Relaxed structures from a DFT study of H on O's site in a stack of monoclinic HfO2(010) between TiN(001) electrodes with 7.5 more O per nm²

They can include metastable forms and reference structures, such as a clean host or a free molecule. Learned potentials proposed many of the starting structures, and made any amorphous part.

A periodic cell (HHf56N60O127Ti60), relaxed in r2SCAN:
304
Lattice="10.59 0 0 3.6134 10.0883 0 0.1705 -0.6816 30.7804" pbc="T T T"
Ti 1.525 4.254 0.03
Ti 3.83 5.991 0.04
Ti 12.688 8.503 0.055
Ti 3.237 1.735 0.174
N 10.033 4.855 0.237
N 5.896 5.519 0.245
N 8.243 7.241 0.166
N 1.171 2.182 0.337
N 3.533 3.87 0.318
N 12.374 6.388 0.278
N 10.656 8.908 0.274
N 9.541 0.377 0.353
N 5.247 1.443 0.358
N 7.499 3.118 0.352
N 4.206 7.987 0.359
N 6.527 9.707 0.362
Ti 8.264 7.242 2.123
Ti 7.64 3.035 2.244
Ti 9.973 4.738 2.169
Ti 9.405 0.517 2.298
N 7.336 0.934 2.26
Ti 5.28 1.349 2.346
Ti 1.121 2.194 2.337
N 12.038 4.296 2.299
N 7.956 5.163 2.312
Ti 5.922 5.566 2.286
N 3.839 5.968 2.33
Ti 12.345 6.391 2.334
N 12.686 8.486 2.343
Ti 10.601 8.918 2.28
Ti 6.535 9.697 2.345
N 0.867 0.065 2.389
N 3.206 1.763 2.363
N 9.678 2.629 2.411
N 5.574 3.469 2.399
Ti 3.541 3.884 2.382
N 10.294 6.821 2.393
N 6.234 7.628 2.398
Ti 4.18 8.055 2.386
N 8.578 9.318 2.38
Ti 0.836 0.089 4.518
N 9.375 0.509 4.479
Ti 7.33 0.921 4.471
N 5.271 1.348 4.466
Ti 3.21 1.764 4.488
N 1.143 2.196 4.476
Ti 9.673 2.628 4.48
N 7.634 3.044 4.486
Ti 5.598 3.473 4.49
N 3.519 3.874 4.478
Ti 12.022 4.311 4.478
N 9.989 4.722 4.485
Ti 7.963 5.141 4.485
N 5.904 5.55 4.477
Ti 3.838 5.974 4.501
N 12.353 6.406 4.485
Ti 10.294 6.829 4.476
N 8.266 7.226 4.501
Ti 6.238 7.635 4.525
N 4.152 8.073 4.492
Ti 12.661 8.496 4.466
N 10.626 8.91 4.476
Ti 8.591 9.29 4.488
N 6.524 9.747 4.496
N 0.847 0.094 6.628
Ti 9.338 0.511 6.643
Ti 5.288 1.333 6.581
N 3.189 1.782 6.599
Ti 1.106 2.234 6.598
N 9.668 2.618 6.625
N 5.58 3.465 6.606
Ti 3.504 3.906 6.57
N 12.038 4.319 6.641
N 7.95 5.132 6.589
Ti 5.924 5.56 6.649
Ti 12.34 6.427 6.648
Ti 4.112 8.071 6.603
N 12.668 8.504 6.593
N 8.579 9.323 6.621
Ti 6.561 9.716 6.614
N 7.317 0.926 6.655
Ti 7.65 3.013 6.661
Ti 9.974 4.717 6.696
N 3.831 5.982 6.668
N 10.303 6.807 6.676
Ti 8.289 7.21 6.74
N 6.213 7.649 6.683
Ti 10.626 8.922 6.657
N 5.2 1.423 8.523
N 1.107 2.26 8.639
N 3.502 3.896 8.643
Ti 0.811 0.121 8.749
N 9.395 0.484 8.671
N 7.607 2.99 8.687
N 9.993 4.648 8.718
N 5.896 5.547 8.69
N 12.36 6.459 8.697
N 8.242 7.202 8.724
N 4.127 8.085 8.675
N 10.595 8.916 8.685
N 6.587 9.741 8.663
Ti 3.205 1.794 8.824
Ti 5.552 3.425 8.887
Ti 12.079 4.277 8.934
Ti 3.846 5.978 8.878
Ti 6.191 7.694 8.914
Ti 7.243 0.851 9.139
Ti 9.624 2.659 9.231
Ti 10.311 6.861 9.242
Ti 8.568 9.414 9.225
Ti 12.715 8.481 9.359
Ti 7.963 5.057 9.532
O 1.074 0.297 10.537
O 5.901 0.469 10.487
O 3.241 1.823 10.622
O 5.547 3.346 10.67
O 8.634 3.606 10.833
O 12.014 4.562 10.753
O 9.387 6.051 10.803
O 11.359 7.684 10.786
O 6.039 7.878 10.842
O 8.183 0.514 10.895
O 3.849 5.869 10.872
H 11.078 1.559 10.967
O 13.653 8.434 11.048
O 8.561 8.538 10.988
O 10.412 2.308 11.088
O 6.97 5.499 11.072
Hf 10.345 4.514 11.828
Hf 10.311 9.258 11.865
Hf 5.198 4.808 11.962
Hf 4.862 9.075 11.96
Hf 12.952 6.872 12.185
Hf 7.666 7.072 12.176
Hf 8.449 1.948 12.313
Hf 3.11 1.932 12.526
O 11.354 5.846 13.03
O 1.571 0.74 13.077
O 6.881 0.787 13.11
O 4.55 3.288 13.305
O 6.146 5.951 13.317
O 7.242 3.239 13.44
O 9.83 3.295 13.422
O 3.722 8.157 13.437
O 9.113 8.297 13.407
O 11.747 8.309 13.366
O 6.424 8.407 13.402
O 1.919 3.232 13.511
O 3.492 5.675 13.488
O 8.766 5.756 13.461
O 4.243 0.763 13.64
O 9.5 0.782 13.615
Hf 5.849 1.947 14.408
Hf 11.084 1.925 14.442
Hf 10.316 6.951 14.415
Hf 4.999 6.972 14.574
Hf 3.158 4.184 14.921
Hf 8.448 4.211 14.851
Hf 7.69 9.224 14.895
Hf 12.935 9.224 14.87
O 0.438 0.202 15.577
O 5.745 0.235 15.601
O 10.143 5.274 15.597
O 4.807 5.282 15.682
O 11.511 7.871 15.919
O 1.722 2.813 15.989
O 4.376 2.805 15.961
O 7.025 2.827 15.961
O 9.67 2.805 15.977
O 8.868 7.839 16.004
O 3.554 7.859 16.036
O 6.226 7.881 15.968
O 3.092 0.236 16.322
O 8.387 0.231 16.318
O 2.184 5.312 16.276
O 7.495 5.309 16.29
Hf 11.088 4.205 17.035
Hf 10.285 9.248 17.032
Hf 5.824 4.197 17.058
Hf 4.987 9.267 17.058
Hf 3.116 1.944 17.473
Hf 8.409 1.942 17.469
Hf 7.59 6.985 17.489
Hf 12.864 6.99 17.491
O 1.397 0.89 18.162
O 6.695 0.881 18.163
O 5.88 5.919 18.196
O 11.155 5.924 18.177
O 4.542 3.325 18.508
O 9.831 3.33 18.509
O 3.716 8.379 18.544
O 9.011 8.377 18.527
O 1.895 3.338 18.6
O 7.193 3.332 18.598
O 6.365 8.378 18.592
O 11.661 8.376 18.59
O 9.333 0.881 18.948
O 3.217 5.92 18.93
O 8.515 5.919 18.939
O 4.035 0.883 18.956
Hf 5.76 1.936 19.633
Hf 11.049 1.948 19.634
Hf 4.932 6.991 19.635
Hf 10.224 6.993 19.638
Hf 3.159 4.207 20.074
Hf 8.454 4.206 20.079
Hf 7.629 9.251 20.073
Hf 12.927 9.254 20.079
O 0.447 0.221 20.75
O 5.74 0.22 20.755
O 4.867 5.283 20.782
O 10.166 5.278 20.779
O 1.726 2.819 21.119
O 7.017 2.821 21.12
O 6.195 7.859 21.109
O 11.492 7.859 21.116
O 4.374 2.818 21.169
O 9.668 2.812 21.163
O 3.553 7.873 21.216
O 8.847 7.868 21.191
O 3.085 0.217 21.55
O 2.221 5.276 21.523
O 7.507 5.278 21.522
O 8.38 0.22 21.552
Hf 5.805 4.212 22.223
Hf 11.1 4.203 22.217
Hf 4.977 9.25 22.245
Hf 10.272 9.253 22.245
Hf 3.101 1.937 22.654
Hf 8.392 1.933 22.666
Hf 7.579 7.007 22.661
Hf 12.875 6.993 22.674
O 1.37 0.878 23.365
O 6.664 0.877 23.383
O 11.216 5.873 23.437
O 5.916 5.887 23.459
O 4.524 3.342 23.68
O 9.814 3.337 23.663
O 6.372 8.389 23.727
O 9.014 8.387 23.73
O 1.864 3.309 23.76
O 7.151 3.31 23.76
O 3.72 8.388 23.777
O 11.661 8.373 23.758
O 8.604 5.912 24.019
O 4.017 0.904 24.143
O 9.294 0.881 24.145
O 3.292 5.918 24.058
Hf 11.003 1.948 24.825
Hf 5.709 1.958 24.85
Hf 4.947 7.016 24.843
Hf 10.244 6.992 24.816
Hf 3.083 4.22 25.173
Hf 8.355 4.255 25.168
Hf 7.575 9.288 25.298
Hf 12.89 9.259 25.323
O 10.878 0.318 26.043
O 5.604 0.303 26.1
O 9.555 2.937 26.222
O 6.177 7.986 26.213
O 1.638 2.791 26.339
O 6.908 2.872 26.329
O 4.318 2.991 26.279
O 4.521 5.537 26.285
O 9.84 5.483 26.26
O 8.858 7.931 26.298
O 11.53 7.864 26.26
O 12.484 5.242 26.407
O 7.213 5.336 26.402
O 3.577 7.964 26.462
O 8.184 0.272 26.708
O 2.924 0.368 26.668
Hf 10.281 9.108 27.345
Hf 5.031 9.272 27.359
Hf 10.984 4.155 27.522
Hf 5.713 4.398 27.587
Hf 8.307 2.076 27.681
Hf 2.785 6.48 27.736
Hf 8.282 6.515 27.743
Hf 3.165 2.117 27.795
O 10.019 2.627 28.62
O 11.638 5.701 28.65
O 4.898 2.827 28.733
O 6.576 5.917 28.709
O 9.924 7.491 28.752
O 0.584 0.271 28.939
O 1.909 3.292 28.92
O 7.243 3.411 28.909
O 9.216 5.051 28.858
O 4.006 5.369 28.907
O 7.635 8.135 28.9
O 6.274 -0.159 29.117
O 12.94 7.934 29.054
O 5.208 8.151 29.051
O 3.244 0.754 29.204
O 8.477 0.821 29.263
Ti 10.219 1.369 30.021
Ti 10.541 6.122 30.149
Ti 8.84 8.61 30.214
Ti 6.386 7.046 30.262
Ti 8.164 4.36 30.426
Ti 5.71 2.852 30.494
Ti 4.771 9.248 30.567
Ti 7.408 0.318 30.717

A periodic cell (HHf56N60O127Ti60), relaxed in r2SCAN:
304
Lattice="10.59 0 0 3.6134 10.0883 0 0.1705 -0.6816 30.7804" pbc="T T T"
Ti 1.555 4.233 0.046
Ti 3.864 5.97 0.042
Ti 12.728 8.483 0.049
Ti 3.271 1.71 0.168
N 10.067 4.825 0.226
N 5.93 5.481 0.248
N 8.275 7.223 0.164
N 9.562 0.367 0.344
N 1.205 2.155 0.327
N 7.548 3.092 0.342
N 3.571 3.848 0.313
N 12.413 6.368 0.269
N 4.241 7.969 0.349
N 10.689 8.884 0.264
N 5.284 1.423 0.36
N 6.563 9.696 0.359
Ti 8.299 7.219 2.112
Ti 7.673 3.012 2.241
Ti 10.005 4.718 2.157
Ti 9.438 0.492 2.297
N 7.372 0.91 2.257
Ti 5.319 1.329 2.344
Ti 1.16 2.168 2.33
N 12.076 4.272 2.284
N 7.993 5.14 2.306
Ti 5.957 5.536 2.276
N 3.879 5.942 2.322
Ti 12.386 6.366 2.324
N 12.726 8.461 2.332
Ti 10.634 8.893 2.275
Ti 6.576 9.678 2.345
N 0.905 0.04 2.373
N 3.245 1.74 2.361
N 9.715 2.605 2.395
N 5.613 3.444 2.4
Ti 3.585 3.854 2.376
N 10.33 6.795 2.382
N 6.272 7.603 2.395
Ti 4.223 8.034 2.37
N 8.617 9.294 2.373
Ti 12.063 4.285 4.442
Ti 0.881 0.057 4.509
N 9.414 0.482 4.452
Ti 7.366 0.907 4.467
N 5.312 1.324 4.472
Ti 3.254 1.743 4.49
N 1.184 2.172 4.457
Ti 9.713 2.624 4.459
N 7.673 3.023 4.482
Ti 5.634 3.447 4.495
N 3.556 3.848 4.485
N 10.03 4.697 4.476
Ti 7.998 5.113 4.483
N 5.945 5.522 4.48
Ti 3.879 5.944 4.5
N 12.393 6.374 4.479
Ti 10.334 6.789 4.467
N 8.306 7.201 4.5
Ti 6.281 7.607 4.524
N 4.193 8.041 4.477
Ti 12.699 8.451 4.452
N 10.668 8.882 4.456
Ti 8.632 9.269 4.487
N 6.567 9.719 4.485
N 0.891 0.061 6.596
Ti 9.378 0.484 6.575
Ti 5.335 1.323 6.589
N 3.239 1.751 6.603
Ti 1.146 2.227 6.58
N 9.715 2.597 6.59
N 5.617 3.436 6.625
Ti 3.524 3.879 6.599
N 12.072 4.284 6.613
N 8.003 5.112 6.59
Ti 4.156 8.023 6.589
N 12.716 8.462 6.562
Ti 10.666 8.881 6.632
N 8.623 9.299 6.616
Ti 6.617 9.69 6.59
N 7.365 0.91 6.658
Ti 7.704 3.014 6.654
Ti 10.039 4.687 6.736
Ti 5.957 5.521 6.664
N 3.871 5.941 6.673
Ti 12.382 6.372 6.658
N 10.343 6.771 6.659
Ti 8.327 7.178 6.738
N 6.257 7.621 6.681
Ti 0.825 0.081 8.63
N 9.44 0.39 8.572
N 5.262 1.375 8.563
N 1.156 2.16 8.568
N 10.661 8.854 8.613
N 7.667 3.019 8.685
N 3.483 3.865 8.696
N 5.93 5.505 8.693
N 12.403 6.452 8.69
N 8.285 7.218 8.733
N 4.18 8.06 8.658
N 6.612 9.724 8.678
Ti 3.244 1.733 8.796
N 10.08 4.653 8.753
Ti 5.604 3.392 8.934
Ti 3.888 5.912 8.869
Ti 6.227 7.731 8.904
Ti 7.408 0.89 9.009
Ti 10.364 6.869 9.233
Ti 8.687 9.416 9.228
Ti 12.013 4.138 9.256
Ti 12.753 8.419 9.274
Ti 9.632 2.589 9.377
Ti 8.008 5.077 9.558
O 6.316 0.345 10.451
O 0.86 0.429 10.575
O 8.578 1.268 10.594
O 3.243 1.746 10.628
O 5.603 3.306 10.717
H 0.851 1.401 10.76
O 11.035 3.007 10.754
O 9.376 6.167 10.827
O 11.323 7.802 10.783
O 8.701 3.705 10.927
O 12.093 5.154 10.936
O 3.968 5.854 10.868
O 6.005 7.935 10.853
O 13.642 8.394 11.007
O 8.475 8.67 11.023
O 6.965 5.526 11.073
Hf 10.344 4.67 11.898
Hf 5.247 4.788 12.009
Hf 12.914 6.739 12.045
Hf 4.789 9.094 11.966
Hf 10.233 9.171 11.985
Hf 7.603 7.114 12.16
Hf 8.343 2.097 12.371
Hf 3.063 1.945 12.52
O 1.507 0.771 13.049
O 6.825 0.859 13.007
O 11.393 5.884 13.216
O 4.495 3.284 13.311
O 6.156 5.999 13.338
O 9.792 3.292 13.379
O 8.781 5.75 13.436
O 3.688 8.215 13.449
O 9.022 8.28 13.437
O 11.648 8.374 13.385
O 6.355 8.452 13.406
O 1.876 3.255 13.511
O 7.123 3.348 13.466
O 3.509 5.688 13.456
O 4.186 0.774 13.649
O 9.423 0.822 13.6
Hf 11.036 1.942 14.434
Hf 5.781 1.965 14.421
Hf 10.277 6.977 14.48
Hf 4.946 7.005 14.561
Hf 12.894 9.242 14.845
Hf 3.112 4.217 14.907
Hf 8.408 4.258 14.876
Hf 7.623 9.239 14.91
O 0.4 0.226 15.565
O 5.72 0.238 15.571
O 10.074 5.307 15.648
O 4.763 5.304 15.677
O 4.335 2.822 15.948
O 11.477 7.892 15.944
O 1.679 2.832 15.987
O 6.983 2.842 15.96
O 9.625 2.834 15.961
O 3.513 7.881 16.036
O 6.179 7.901 15.971
O 8.819 7.869 16.024
O 3.053 0.257 16.329
O 8.352 0.251 16.315
O 2.14 5.334 16.272
O 7.442 5.338 16.283
Hf 11.057 4.218 17.048
Hf 10.251 9.273 17.042
Hf 5.779 4.219 17.055
Hf 4.937 9.286 17.057
Hf 3.073 1.966 17.476
Hf 8.373 1.957 17.465
Hf 7.546 7.009 17.504
Hf 12.831 7.01 17.497
O 1.354 0.91 18.158
O 6.652 0.904 18.154
O 5.844 5.934 18.2
O 11.13 5.937 18.191
O 4.503 3.341 18.5
O 9.795 3.34 18.505
O 3.679 8.395 18.545
O 8.975 8.395 18.535
O 1.857 3.356 18.602
O 7.155 3.351 18.595
O 6.326 8.399 18.593
O 11.623 8.396 18.593
O 9.292 0.896 18.95
O 3.186 5.933 18.929
O 8.483 5.932 18.935
O 3.995 0.902 18.955
Hf 5.722 1.955 19.636
Hf 11.011 1.96 19.64
Hf 4.896 7.006 19.642
Hf 10.191 7.007 19.643
Hf 3.126 4.223 20.078
Hf 8.419 4.219 20.079
Hf 7.597 9.267 20.076
Hf 12.892 9.268 20.083
O 0.415 0.233 20.75
O 5.709 0.236 20.752
O 4.835 5.296 20.785
O 10.132 5.29 20.78
O 1.695 2.83 21.117
O 6.986 2.834 21.117
O 6.166 7.871 21.108
O 11.461 7.871 21.115
O 4.342 2.831 21.166
O 9.634 2.824 21.16
O 3.522 7.885 21.214
O 8.816 7.883 21.192
O 3.055 0.23 21.549
O 2.188 5.289 21.519
O 7.475 5.292 21.518
O 8.347 0.233 21.55
Hf 5.778 4.224 22.226
Hf 11.07 4.213 22.218
Hf 4.95 9.26 22.247
Hf 10.242 9.265 22.247
Hf 3.075 1.946 22.659
Hf 8.364 1.944 22.67
Hf 7.552 7.017 22.666
Hf 12.849 7.002 22.677
O 1.346 0.887 23.364
O 6.637 0.886 23.384
O 11.19 5.882 23.435
O 5.891 5.897 23.458
O 4.501 3.348 23.678
O 9.79 3.344 23.661
O 6.345 8.4 23.723
O 8.988 8.395 23.73
O 11.634 8.384 23.749
O 1.84 3.32 23.756
O 7.127 3.321 23.758
O 3.694 8.396 23.773
O 8.577 5.918 24.019
O 3.992 0.912 24.144
O 9.272 0.888 24.139
O 3.268 5.923 24.056
Hf 10.981 1.957 24.828
Hf 4.922 7.025 24.845
Hf 10.219 6.998 24.816
Hf 5.688 1.967 24.858
Hf 3.064 4.221 25.174
Hf 8.337 4.258 25.173
Hf 7.55 9.293 25.303
Hf 12.866 9.264 25.317
O 10.849 0.326 26.042
O 5.575 0.31 26.104
O 9.545 2.942 26.22
O 11.505 7.874 26.245
O 6.151 7.993 26.208
O 1.63 2.795 26.331
O 6.903 2.873 26.327
O 4.305 2.997 26.277
O 4.507 5.541 26.286
O 9.829 5.486 26.258
O 8.835 7.932 26.299
O 12.472 5.249 26.402
O 7.203 5.341 26.407
O 3.555 7.965 26.454
O 8.159 0.276 26.694
O 2.895 0.37 26.668
Hf 10.262 9.109 27.338
Hf 5.001 9.277 27.359
Hf 10.984 4.154 27.529
Hf 5.708 4.407 27.598
Hf 8.309 2.069 27.68
Hf 2.802 6.463 27.735
Hf 8.293 6.506 27.749
Hf 3.166 2.113 27.798
O 10.025 2.617 28.611
O 11.656 5.697 28.65
O 4.916 2.812 28.72
O 6.591 5.914 28.719
O 9.942 7.484 28.746
O 0.601 0.286 28.943
O 1.918 3.285 28.915
O 7.25 3.401 28.912
O 9.235 5.038 28.854
O 4.032 5.349 28.898
O 7.658 8.126 28.908
O 12.98 7.922 29.048
O 5.23 8.165 29.049
O 6.298 -0.166 29.118
O 3.285 0.744 29.199
O 8.505 0.797 29.245
Ti 10.225 1.383 30.038
Ti 10.565 6.117 30.151
Ti 8.872 8.6 30.224
Ti 6.408 7.067 30.259
Ti 8.189 4.341 30.427
Ti 5.744 2.825 30.478
Ti 4.789 9.268 30.567
Ti 7.452 0.294 30.708

A periodic cell (Hf56N60O128Ti60), relaxed in r2SCAN:
304
Lattice="10.59 0 0 3.6134 10.0883 0 0.1705 -0.6816 30.7804" pbc="T T T"
Ti 1.538 4.247 0.006
Ti 3.841 5.98 0.021
Ti 12.713 8.491 0.032
Ti 3.253 1.73 0.149
N 8.254 7.234 0.141
N 10.052 4.843 0.219
N 5.914 5.498 0.224
N 10.674 8.897 0.25
N 9.543 0.374 0.335
N 5.265 1.439 0.339
N 1.186 2.176 0.319
N 7.528 3.1 0.333
N 3.548 3.861 0.294
N 12.394 6.377 0.257
N 4.223 7.98 0.33
N 6.542 9.705 0.336
Ti 9.993 4.715 2.145
Ti 8.286 7.231 2.092
N 7.357 0.919 2.246
Ti 7.668 3.02 2.224
Ti 5.937 5.545 2.244
Ti 10.626 8.903 2.248
Ti 9.421 0.513 2.282
Ti 5.306 1.339 2.318
N 3.23 1.749 2.339
Ti 1.129 2.186 2.315
N 12.055 4.282 2.282
N 7.976 5.148 2.286
N 3.861 5.953 2.296
Ti 12.367 6.376 2.308
N 12.707 8.469 2.313
N 8.6 9.305 2.343
Ti 6.56 9.69 2.31
N 0.887 0.054 2.357
N 9.701 2.614 2.398
N 5.594 3.459 2.375
Ti 3.564 3.87 2.355
N 10.312 6.811 2.365
N 6.256 7.614 2.362
Ti 4.194 8.04 2.352
N 9.401 0.483 4.445
N 5.298 1.333 4.442
N 1.178 2.174 4.442
Ti 10.313 6.803 4.441
Ti 12.682 8.478 4.434
N 10.646 8.896 4.45
Ti 0.873 0.052 4.474
Ti 7.346 0.906 4.451
Ti 3.239 1.741 4.452
Ti 9.694 2.613 4.514
N 7.653 3.031 4.465
Ti 5.628 3.456 4.465
N 3.539 3.86 4.455
Ti 12.045 4.304 4.451
N 10.011 4.711 4.458
Ti 7.979 5.143 4.453
N 5.923 5.539 4.455
Ti 3.853 5.961 4.457
N 12.372 6.388 4.461
N 8.286 7.214 4.457
Ti 6.265 7.617 4.466
N 4.178 8.053 4.465
Ti 8.616 9.275 4.454
N 6.551 9.725 4.467
Ti 1.197 2.187 6.536
Ti 3.539 3.898 6.55
N 7.966 5.129 6.538
N 0.883 0.06 6.574
Ti 9.362 0.432 6.573
N 7.344 0.904 6.596
Ti 5.309 1.318 6.568
N 3.228 1.756 6.568
N 9.705 2.584 6.637
Ti 7.632 3.024 6.619
N 5.6 3.463 6.592
N 12.064 4.294 6.59
N 3.84 5.966 6.626
Ti 12.363 6.414 6.632
N 10.317 6.801 6.644
N 6.238 7.631 6.616
Ti 4.138 8.035 6.578
N 12.692 8.47 6.557
N 8.608 9.306 6.587
Ti 6.591 9.686 6.6
Ti 9.992 4.745 6.66
Ti 5.932 5.563 6.672
Ti 10.646 8.898 6.652
Ti 8.303 7.197 6.789
N 5.24 1.419 8.511
N 9.43 0.43 8.64
N 1.173 2.208 8.594
Ti 9.741 2.51 8.63
N 3.522 3.879 8.629
N 5.819 5.589 8.645
N 6.646 9.692 8.62
Ti 0.878 0.081 8.741
N 7.662 2.957 8.691
N 10.031 4.616 8.663
N 12.355 6.431 8.693
N 8.276 7.256 8.694
N 4.149 8.047 8.662
N 10.63 8.92 8.675
Ti 3.233 1.787 8.873
Ti 5.573 3.42 8.856
Ti 3.835 5.954 8.919
Ti 12.08 4.243 8.956
Ti 6.183 7.672 9.072
Ti 7.274 0.852 9.199
Ti 8.597 9.377 9.204
Ti 10.357 6.848 9.255
Ti 12.763 8.522 9.405
Ti 8.149 4.797 9.746
O 1.278 0.131 10.409
O 5.896 0.435 10.493
O 3.314 1.835 10.65
O 5.624 3.387 10.633
O 12.022 4.41 10.741
O 9.51 5.949 10.781
O 11.396 7.702 10.799
O 8.188 0.52 10.896
O 3.82 5.873 10.864
O 5.978 7.904 10.902
O 8.693 3.569 11.013
O 6.999 5.537 11.03
O 8.588 8.46 10.955
O 13.685 8.527 11.091
O 10.477 2.237 11.383
Hf 10.426 4.447 11.948
Hf 10.293 9.257 11.897
Hf 5.188 4.81 11.959
Hf 4.866 9.282 12.107
O 0.817 1.521 12.238
Hf 7.665 7.066 12.217
Hf 12.97 6.98 12.257
Hf 8.482 1.924 12.37
Hf 3.002 1.949 12.563
O 6.929 0.765 13.144
O 11.385 5.882 13.054
O 4.506 3.309 13.264
O 6.144 5.892 13.33
O 7.234 3.239 13.434
O 8.778 5.747 13.449
O 6.437 8.314 13.368
O 9.099 8.303 13.393
O 11.737 8.329 13.398
O 4.37 0.784 13.472
O 9.816 3.294 13.544
O 3.499 5.725 13.492
O 3.727 8.219 13.477
O 1.905 3.322 13.567
O 1.976 0.503 13.725
O 9.494 0.743 13.695
Hf 5.835 1.974 14.362
Hf 10.276 6.967 14.432
Hf 11.097 1.874 14.466
Hf 4.998 6.975 14.569
Hf 7.568 9.373 14.835
Hf 3.131 4.225 14.947
Hf 8.421 4.211 14.879
Hf 12.888 9.234 14.954
O 5.657 0.296 15.588
O 10.086 5.316 15.635
O 0.301 0.25 15.747
O 4.78 5.314 15.699
O 11.442 7.891 15.949
O 1.697 2.834 16.025
O 4.346 2.833 15.95
O 9.636 2.834 16.033
O 6.999 2.859 15.96
O 6.159 7.937 15.963
O 8.778 7.915 15.965
O 3.509 7.85 16.051
O 8.28 0.261 16.322
O 2.132 5.341 16.281
O 7.447 5.349 16.282
O 3.056 0.268 16.371
Hf 11.046 4.215 17.046
Hf 10.192 9.289 17.009
Hf 5.797 4.217 17.057
Hf 4.944 9.286 17.096
Hf 3.081 1.979 17.488
Hf 8.368 1.959 17.481
Hf 7.549 7.028 17.463
Hf 12.815 7.006 17.509
O 1.393 0.903 18.222
O 6.639 0.906 18.169
O 5.847 5.942 18.196
O 11.124 5.933 18.201
O 4.508 3.351 18.511
O 9.797 3.352 18.542
O 8.965 8.401 18.521
O 1.855 3.367 18.618
O 7.159 3.355 18.601
O 3.674 8.396 18.565
O 6.33 8.393 18.606
O 11.611 8.399 18.596
O 9.302 0.893 18.947
O 3.186 5.936 18.936
O 8.479 5.946 18.925
O 4.004 0.911 18.975
Hf 5.723 1.957 19.636
Hf 11.014 1.966 19.644
Hf 4.902 7.002 19.636
Hf 10.183 7.017 19.628
Hf 3.124 4.226 20.076
Hf 8.423 4.236 20.07
Hf 7.593 9.273 20.071
Hf 12.886 9.267 20.078
O 0.394 0.244 20.775
O 5.702 0.242 20.765
O 4.832 5.302 20.791
O 10.124 5.309 20.789
O 1.691 2.834 21.13
O 6.985 2.842 21.122
O 6.159 7.875 21.116
O 11.456 7.874 21.121
O 4.339 2.839 21.175
O 9.63 2.838 21.174
O 3.517 7.888 21.22
O 8.81 7.891 21.189
O 3.044 0.234 21.548
O 8.336 0.24 21.546
O 7.468 5.301 21.518
O 12.772 5.294 21.522
Hf 5.775 4.229 22.218
Hf 11.062 4.223 22.21
Hf 4.94 9.265 22.238
Hf 10.238 9.27 22.237
Hf 3.069 1.95 22.649
Hf 8.361 1.95 22.657
Hf 7.547 7.024 22.653
Hf 12.843 7.009 22.666
O 1.349 0.886 23.375
O 6.638 0.888 23.389
O 11.193 5.883 23.443
O 5.893 5.897 23.464
O 4.498 3.355 23.681
O 9.788 3.353 23.668
O 6.341 8.402 23.726
O 8.984 8.403 23.729
O 1.835 3.323 23.758
O 7.123 3.323 23.758
O 3.69 8.404 23.776
O 11.631 8.388 23.753
O 3.271 5.932 24.05
O 8.581 5.926 24.012
O 3.994 0.917 24.138
O 9.272 0.894 24.134
Hf 5.685 1.968 24.841
Hf 10.979 1.96 24.814
Hf 4.923 7.033 24.832
Hf 10.219 7.007 24.803
Hf 3.061 4.232 25.153
Hf 8.334 4.266 25.151
Hf 7.549 9.296 25.285
Hf 12.864 9.27 25.305
O 10.841 0.336 26.045
O 5.569 0.318 26.103
O 9.535 2.955 26.219
O 11.506 7.877 26.249
O 6.153 7.997 26.207
O 1.619 2.799 26.332
O 6.889 2.88 26.326
O 4.298 3.014 26.274
O 9.818 5.498 26.259
O 4.494 5.557 26.287
O 8.833 7.94 26.29
O 7.191 5.345 26.389
O 12.46 5.252 26.39
O 3.552 7.976 26.448
O 8.152 0.286 26.686
O 2.89 0.38 26.652
Hf 10.258 9.117 27.323
Hf 5 9.283 27.34
Hf 10.969 4.162 27.503
Hf 5.696 4.404 27.568
Hf 8.296 2.08 27.662
Hf 2.788 6.473 27.709
Hf 8.276 6.512 27.723
Hf 3.154 2.118 27.773
O 10.011 2.63 28.61
O 11.639 5.702 28.637
O 4.904 2.817 28.711
O 6.57 5.922 28.694
O 9.923 7.489 28.737
O 9.215 5.048 28.844
O 0.588 0.286 28.932
O 1.905 3.292 28.906
O 7.237 3.409 28.906
O 4.006 5.358 28.889
O 7.641 8.136 28.886
O 12.96 7.928 29.036
O 5.215 8.169 29.035
O 6.286 -0.164 29.108
O 3.26 0.755 29.185
O 8.49 0.808 29.235
Ti 10.215 1.382 30.012
Ti 10.546 6.128 30.124
Ti 6.391 7.054 30.235
Ti 8.846 8.605 30.2
Ti 8.18 4.35 30.413
Ti 5.732 2.839 30.458
Ti 4.779 9.261 30.549
Ti 7.434 0.298 30.689
